Relaxed structures: Pd3Sn with Zn on 2 of 15 Pd sites and Pb on 1 of 5 Sn sites

The cell and atoms relaxed within their starting symmetry. The learned potential PET-MAD chose the sites of any additives.

The crystal (PbPd13Sn4Zn2), relaxed in r2SCAN:
20
Lattice="5.6069 -0.2271 -0.1259 -0.2776 7.0149 -0.1546 -2.8907 -2.4062 8.3842" pbc="T T T"
Pb 5.511 -0.124 -0.112
Pd 3.97 4.443 0.611
Zn 1.159 4.629 0.665
Sn 2.899 2.038 1.477
Pd 0.13 2.532 1.768
Pd 4.146 -0.244 2.428
Pd 1.371 -0.103 2.511
Pd 2.296 4.286 2.987
Sn -0.483 4.749 3.261
Zn 1.275 2.153 4.071
Pd -1.576 2.308 4.118
Sn 2.808 -0.339 4.913
Pd 0.037 0.009 5.015
Pd 0.995 4.418 5.539
Pd -1.798 4.657 5.659
Pd 2.54 2.033 6.448
Sn -0.251 2.228 6.548
Pd 1.319 -0.264 7.449
Pd -1.46 0.023 7.537
Pd -0.502 4.385 8.144
